Relaxed structures: P63/mmc Zr(10-11) on F-43m ScNiSb(100)

6 cells of Zr(10-11) on 6 of ScNiSb(100), with [2-1-1-3] along [001]; the film is strained by +1.3% and −4.2% in the plane and +1.5% along its normal. The learned potential PET-MAD placed the film on the substrate, for up to three pairs of terminations. DFT then relaxed up to 6 Å on each side of the interface, with the rest of the substrate held and the rest of the film rigid, and the same atoms of each slab alone.

The interface (Ni48Sb48Sc48Zr60), relaxed in r2SCAN+rVV10:
204
Lattice="4.2891 4.2891 0 -12.8674 12.8674 0 0 0 50.4" pbc="T T F"
Ni 0.002 6.431 7.598
Ni -4.287 10.72 7.598
Ni -8.576 15.01 7.598
Sb -0.002 0.063 8.713
Sb -0.002 4.222 8.718
Sb -4.291 4.352 8.713
Sb -4.291 8.511 8.718
Sb -8.58 8.642 8.713
Sb -8.58 12.8 8.718
Sc -2.136 2.144 8.843
Sc 2.133 2.144 8.842
Sc -6.425 6.433 8.843
Sc -2.156 6.433 8.842
Sc -10.714 10.722 8.843
Sc -6.446 10.722 8.842
Ni -2.144 4.288 10.329
Ni 2.146 4.287 10.328
Ni -6.433 8.577 10.329
Ni -2.143 8.576 10.328
Ni -10.722 12.866 10.329
Ni -6.432 12.865 10.328
Sb -2.142 2.142 11.829
Sb 2.139 2.143 11.829
Sc 0 4.291 11.798
Sb -6.431 6.431 11.829
Sb -2.15 6.433 11.829
Sc -4.289 8.58 11.798
Sc 0.001 8.575 11.797
Sb -10.72 10.72 11.829
Sb -6.439 10.722 11.829
Sc -8.579 12.869 11.798
Sc -4.288 12.865 11.797
Sc -8.577 17.154 11.797
Ni 0 2.145 13.315
Ni -4.289 6.434 13.315
Ni 0 6.434 13.315
Ni -8.578 10.723 13.315
Ni -4.289 10.723 13.315
Ni -8.578 15.012 13.315
Sb 0 0 14.831
Sc -2.145 2.145 14.831
Sc 2.145 2.145 14.831
Sb -4.289 4.289 14.831
Sb 0 4.289 14.831
Sc -6.434 6.434 14.831
Sc -2.145 6.434 14.831
Sb -8.578 8.578 14.831
Sb -4.289 8.578 14.831
Sc -10.723 10.723 14.831
Sc -6.434 10.723 14.831
Sb -8.578 12.867 14.831
Ni -2.145 4.289 16.347
Ni 2.145 4.289 16.347
Ni -6.434 8.578 16.347
Ni -2.145 8.578 16.347
Ni -10.723 12.867 16.347
Ni -6.434 12.867 16.347
Sc 0 0 17.864
Sb -2.145 2.145 17.864
Sb 2.145 2.145 17.864
Sc -4.289 4.289 17.864
Sc 0 4.289 17.864
Sb -6.434 6.434 17.864
Sb -2.145 6.434 17.864
Sc -8.578 8.578 17.864
Sc -4.289 8.578 17.864
Sb -10.723 10.723 17.864
Sb -6.434 10.723 17.864
Sc -8.578 12.867 17.864
Ni 0 2.145 19.38
Ni -4.289 6.434 19.38
Ni 0 6.434 19.38
Ni -8.578 10.723 19.38
Ni -4.289 10.723 19.38
Ni -8.578 15.012 19.38
Sb 0 0 20.897
Sc -2.145 2.145 20.897
Sc 2.145 2.145 20.897
Sb -4.289 4.289 20.897
Sb 0 4.289 20.897
Sc -6.434 6.434 20.897
Sc -2.145 6.434 20.897
Sb -8.578 8.578 20.897
Sb -4.289 8.578 20.897
Sc -10.723 10.723 20.897
Sc -6.434 10.723 20.897
Sb -8.578 12.867 20.897
Ni -2.145 4.289 22.413
Ni 2.145 4.289 22.413
Ni -6.434 8.578 22.413
Ni -2.145 8.578 22.413
Ni -10.723 12.867 22.413
Ni -6.434 12.867 22.413
Sc 0 0 23.93
Sb -2.145 2.145 23.93
Sb 2.145 2.145 23.93
Sc -4.289 4.289 23.93
Sc 0 4.289 23.93
Sb -6.434 6.434 23.93
Sb -2.145 6.434 23.93
Sc -8.578 8.578 23.93
Sc -4.289 8.578 23.93
Sb -10.723 10.723 23.93
Sb -6.434 10.723 23.93
Sc -8.578 12.867 23.93
Ni 0 2.145 25.446
Ni -4.289 6.434 25.446
Ni 0 6.434 25.446
Ni -8.578 10.723 25.446
Ni -4.289 10.723 25.446
Ni -8.578 15.012 25.446
Sb -0.007 4.292 26.922
Sc -2.157 6.427 26.94
Sb -8.574 8.579 26.946
Sc -10.721 10.731 26.926
Sb -12.856 12.876 26.894
Sc 2.15 2.162 26.971
Sc 2.141 6.436 26.975
Sb -4.29 8.577 26.968
Sb -0.021 8.569 26.974
Sc -6.428 10.724 27.009
Sc -2.148 10.716 27.026
Sb -8.57 12.877 26.967
Ni -2.136 4.25 28.412
Ni 2.149 4.311 28.377
Ni -10.728 12.913 28.417
Ni -6.424 8.578 28.459
Ni -2.185 8.576 28.506
Ni -6.424 12.888 28.465
Sc -8.654 17.055 29.823
Sc 0.095 4.477 29.911
Sb -2.23 6.376 29.886
Sc -8.481 8.62 29.939
Sb -10.707 10.798 29.879
Sb 2.039 2.149 30.045
Sc 0.017 8.283 30.018
Sc -4.434 8.521 30.03
Sc -8.595 13.067 30.041
Sb -1.943 2.178 30.076
Sb -6.377 10.826 30.105
Sb -2.179 10.602 30.184
Ni -8.636 10.903 31.31
Ni -4.085 5.972 31.561
Ni 3.423 4.614 32.143
Zr 0.2 2.603 32.545
Zr -4.337 10.977 32.522
Zr -11.213 12.439 32.509
Zr -1.629 5.304 32.589
Zr -2.702 8.401 32.564
Zr -6.015 13.67 32.559
Zr -9.551 15.091 32.84
Zr 1.36 5.67 32.916
Zr -7.133 9.625 32.967
Zr -5.62 6.931 33.161
Zr -0.016 8.21 33.339
Zr -8.488 12.364 33.459
Zr -0.47 0.559 34.972
Zr -1.851 3.428 35.112
Zr -3.238 6.357 35.072
Zr -4.721 9.165 35.084
Zr -7.487 14.935 35.138
Zr -6.125 11.906 35.162
Zr 1.165 3.292 35.541
Zr -10.291 13.459 35.516
Zr -0.239 6.109 35.563
Zr -7.415 7.625 35.562
Zr -1.684 9.106 35.598
Zr -8.833 10.329 35.596
Zr -3.699 4.254 37.611
Zr 2.02 5.684 37.611
Zr -5.128 7.114 37.611
Zr -6.558 9.973 37.611
Zr -7.988 12.833 37.611
Zr -9.417 15.692 37.611
Zr 0.788 1.257 38.002
Zr -0.642 4.116 38.002
Zr -2.071 6.976 38.002
Zr -3.501 9.835 38.002
Zr -10.649 11.265 38.002
Zr -4.931 12.694 38.002
Zr 1.612 3.648 40.069
Zr 0.182 6.508 40.069
Zr -6.967 7.938 40.069
Zr -1.248 9.367 40.069
Zr -8.396 10.797 40.069
Zr -9.826 13.656 40.069
Zr -0.984 1.912 40.57
Zr -2.414 4.771 40.57
Zr -3.844 7.631 40.57
Zr -5.273 10.49 40.57
Zr -6.703 13.35 40.57
Zr -8.133 16.209 40.57
Zr 1.349 1.6 42.481
Zr -0.08 4.459 42.481
Zr -1.51 7.319 42.481
Zr -8.659 8.749 42.481
Zr -2.94 10.178 42.481
Zr -10.088 11.608 42.481
Zr 2.969 4.127 42.859
Zr -4.18 5.557 42.859
Zr 1.539 6.987 42.859
Zr -5.609 8.416 42.859
Zr -7.039 11.276 42.859
Zr -8.469 14.135 42.859

The strained slab of P63/mmc Zr(10-11) alone (Zr60), relaxed in r2SCAN+rVV10:
60
Lattice="4.2891 4.2891 0 -12.8674 12.8674 0 0 0 24" pbc="T T F"
Zr -0.144 2.725 6.916
Zr -1.575 5.585 6.915
Zr -3.005 8.444 6.915
Zr -4.434 11.304 6.915
Zr -11.582 12.734 6.916
Zr -5.864 14.163 6.915
Zr 1.5 5.301 7.317
Zr -5.649 6.731 7.316
Zr 0.07 8.163 7.318
Zr -7.078 9.592 7.318
Zr -8.508 12.45 7.317
Zr -9.937 15.311 7.316
Zr -0.47 0.702 9.27
Zr -1.899 3.563 9.27
Zr -3.329 6.421 9.27
Zr -4.759 9.281 9.27
Zr -6.189 12.14 9.27
Zr -7.618 15 9.27
Zr 1.197 3.322 9.705
Zr -0.232 6.182 9.705
Zr -7.381 7.612 9.705
Zr -1.663 9.041 9.705
Zr -8.811 10.471 9.705
Zr -10.24 13.331 9.706
Zr -3.735 4.281 11.805
Zr 1.984 5.71 11.805
Zr -5.164 7.14 11.805
Zr -6.594 9.999 11.805
Zr -8.024 12.859 11.805
Zr -9.454 15.718 11.805
Zr 0.752 1.283 12.196
Zr -0.678 4.143 12.196
Zr -2.107 7.002 12.196
Zr -3.537 9.861 12.196
Zr -10.686 11.291 12.196
Zr -4.967 12.721 12.196
Zr 1.576 3.675 14.263
Zr 0.146 6.534 14.263
Zr -7.003 7.964 14.263
Zr -1.284 9.394 14.263
Zr -8.432 10.823 14.263
Zr -9.862 13.683 14.263
Zr -1.02 1.938 14.764
Zr -2.45 4.798 14.764
Zr -3.88 7.657 14.764
Zr -5.309 10.517 14.764
Zr -6.739 13.376 14.764
Zr -8.169 16.235 14.764
Zr 1.313 1.626 16.675
Zr -0.116 4.486 16.675
Zr -1.546 7.345 16.675
Zr -8.695 8.775 16.675
Zr -2.976 10.205 16.675
Zr -10.124 11.634 16.675
Zr 2.933 4.154 17.053
Zr -4.216 5.583 17.053
Zr 1.503 7.013 17.053
Zr -5.645 8.443 17.053
Zr -7.075 11.302 17.053
Zr -8.505 14.162 17.053
